Relaxed structures: Pnnm PtGe2(010) on Cmce CoGe2(110)

2 cells of PtGe2(010) on 1 of CoGe2(110), with [100] along [001]; the film is strained by +3.0% and −3.0% in the plane and +0.5% along its normal. The learned potential PET-MAD placed the film on the substrate, for up to three pairs of terminations. DFT then relaxed up to 6 Å on each side of the interface, with the rest of the substrate held and the rest of the film rigid, and the same atoms of each slab alone.

The interface (10 Co, 36 Ge and 8 Pt atoms), relaxed in r2SCAN+rVV10:
54
Lattice="5.5841 0 0 0 6.0557 0 0 0 38.4" pbc="T T F"
Ge 1.453 0.252 7.393
Ge 3.921 0.577 7.98
Co 0.047 2.073 8.384
Ge 1.422 3.969 8.714
Ge 4.195 3.941 8.8
Co 0.003 5.832 9.484
Ge 1.913 1.329 9.668
Ge 4.709 1.804 10.537
Co 2.799 3.313 10.747
Ge 1.395 5.179 11.297
Ge 4.187 5.201 11.312
Co 2.802 1.055 11.905
Ge 0.889 2.597 12.114
Ge 3.678 3.075 13.004
Co 0 4.601 13.209
Ge 1.396 0.451 13.781
Ge 4.188 0.459 13.798
Co 0.001 2.374 14.363
Ge 1.916 3.904 14.576
Ge 4.717 4.359 15.507
Co 2.799 5.891 15.777
Ge 1.421 1.726 16.171
Ge 4.19 1.74 16.256
Co 2.8 3.669 16.857
Ge 0.877 5.196 17.086
Co 0.039 1.087 18.066
Ge 3.681 5.629 18.145
Ge 1.269 3.02 18.478
Ge 4.162 2.897 18.707
Co 5.481 4.847 19.37
Ge 1.342 0.815 20.021
Ge 1.557 4.059 20.789
Pt 3.346 5.705 20.891
Pt 3.273 2.4 21.047
Ge 5.232 1.078 21.797
Ge 4.915 4.079 21.846
Ge 2.403 5.626 23.276
Ge 2.394 2.517 23.369
Pt 0.532 1.016 24.104
Pt 0.537 4.07 24.084
Ge 4.305 2.549 24.92
Ge 4.271 5.584 24.898
Ge 1.519 1.029 26.384
Ge 1.519 4.056 26.384
Pt 3.339 2.542 27.213
Pt 3.339 5.57 27.213
Ge 5.196 1.028 27.98
Ge 5.196 4.055 27.98
Ge 2.314 2.539 29.505
Ge 2.314 5.567 29.505
Pt 0.488 1.027 30.265
Pt 0.488 4.054 30.265
Ge 4.269 2.544 31.014
Ge 4.269 5.572 31.014

The strained slab of Pnnm PtGe2(010) alone (16 Ge and 8 Pt atoms), relaxed in r2SCAN+rVV10:
24
Lattice="5.5841 0 0 0 6.0557 0 0 0 24" pbc="T T F"
Ge 1.482 1.073 6.503
Ge 1.517 4.104 7.035
Pt 3.268 2.482 7.548
Pt 3.27 5.725 7.55
Ge 5.233 1.075 8.228
Ge 5.009 4.102 8.278
Ge 2.381 2.568 9.816
Ge 2.381 5.639 9.817
Pt 0.539 4.104 10.541
Pt 0.528 1.076 10.579
Ge 4.295 2.59 11.381
Ge 4.295 5.619 11.381
Ge 1.508 1.078 12.86
Ge 1.508 4.106 12.86
Pt 3.329 2.592 13.689
Pt 3.329 5.62 13.689
Ge 5.185 1.077 14.456
Ge 5.185 4.105 14.456
Ge 2.303 2.588 15.981
Ge 2.303 5.616 15.981
Pt 0.477 1.076 16.741
Pt 0.477 4.104 16.741
Ge 4.258 2.594 17.49
Ge 4.258 5.622 17.49

The interface (10 Co, 36 Ge and 8 Pt atoms), relaxed in r2SCAN+rVV10:
54
Lattice="5.5841 0 0 0 6.0557 0 0 0 38.4" pbc="T T F"
Ge 4.411 5.476 7.411
Co 2.793 0.987 7.854
Ge 4.259 2.8 8.127
Ge 1.322 2.795 8.212
Ge 0.875 0.015 8.764
Co 2.749 4.623 8.841
Ge 3.687 0.555 9.914
Co 5.575 2.017 10.145
Ge 4.169 3.928 10.641
Ge 1.381 3.929 10.666
Co 5.58 5.817 11.223
Ge 1.889 1.302 11.449
Ge 4.694 1.794 12.374
Co 2.792 3.315 12.552
Ge 1.396 5.22 13.124
Ge 4.188 5.229 13.141
Co 2.787 1.092 13.764
Ge 0.89 2.59 13.929
Ge 3.725 3.095 14.827
Co 0.008 4.596 15.038
Ge 4.188 0.43 15.632
Ge 1.458 0.459 15.717
Co 0.029 2.334 16.256
Ge 1.89 3.94 16.282
Ge 4.735 4.412 17.329
Co 2.859 5.832 17.744
Ge 4.318 1.587 18.114
Co 2.853 3.353 18.29
Ge 1.331 1.568 18.385
Ge 1.093 4.734 18.887
Ge 3.627 5.81 20.043
Ge 3.645 3.012 20.398
Pt 5.48 1.405 20.876
Pt 5.563 4.531 21.076
Ge 1.83 6.034 21.79
Ge 1.709 2.91 21.887
Ge 4.602 1.433 23.233
Ge 4.608 4.463 23.36
Pt 2.749 2.933 24.142
Pt 2.774 5.999 24.103
Ge 0.89 1.425 24.882
Ge 0.933 4.478 24.918
Ge 3.758 2.954 26.399
Ge 3.758 5.982 26.399
Pt 5.578 1.44 27.228
Pt 5.578 4.467 27.228
Ge 1.851 2.953 27.996
Ge 1.851 5.981 27.996
Ge 4.553 1.436 29.52
Ge 4.553 4.464 29.52
Pt 2.727 2.952 30.28
Pt 2.727 5.98 30.28
Ge 0.924 1.441 31.029
Ge 0.924 4.469 31.029

The interface (10 Co, 36 Ge and 8 Pt atoms), relaxed in r2SCAN+rVV10:
54
Lattice="5.5841 0 0 0 6.0557 0 0 0 38.4" pbc="T T F"
Co 2.732 1.006 7.276
Ge 1.271 2.824 7.622
Ge 4.169 2.848 7.632
Co 2.69 4.626 8.292
Ge 0.996 0.185 8.501
Ge 3.736 0.534 9.257
Co 5.563 2.037 9.611
Ge 1.377 3.914 10.129
Ge 4.151 3.961 10.087
Co 5.576 5.816 10.688
Ge 1.94 1.311 10.909
Ge 4.696 1.792 11.826
Co 2.794 3.334 12.009
Ge 1.396 5.22 12.582
Ge 4.188 5.229 12.598
Co 2.792 1.078 13.171
Ge 0.885 2.605 13.375
Ge 3.673 3.056 14.291
Co 0.003 4.582 14.504
Ge 1.4 0.434 15.038
Ge 4.19 0.456 15.072
Co 0.019 2.354 15.685
Ge 1.914 3.852 15.897
Ge 4.661 4.314 16.753
Co 2.799 5.829 16.953
Ge 1.354 1.661 17.536
Ge 4.138 1.724 17.547
Co 2.76 3.539 18.198
Ge 0.988 5.223 18.366
Ge 4.071 5.563 19.064
Ge 1.784 2.452 20.149
Ge 1.618 5.537 20.706
Pt 3.523 3.946 21.105
Pt 3.56 0.961 21.162
Ge 5.462 2.466 21.818
Ge 5.267 5.463 22.123
Ge 2.641 3.959 23.438
Ge 2.64 0.948 23.48
Pt 0.812 2.458 24.205
Pt 0.777 5.468 24.307
Ge 4.532 3.93 25.048
Ge 4.548 0.963 25.052
Ge 1.788 2.445 26.541
Ge 1.788 5.473 26.541
Pt 3.608 0.931 27.37
Pt 3.608 3.958 27.37
Ge 5.465 2.444 28.137
Ge 5.465 5.472 28.137
Ge 2.583 0.927 29.662
Ge 2.583 3.955 29.662
Pt 0.756 2.443 30.422
Pt 0.756 5.471 30.422
Ge 4.538 0.932 31.171
Ge 4.538 3.96 31.171
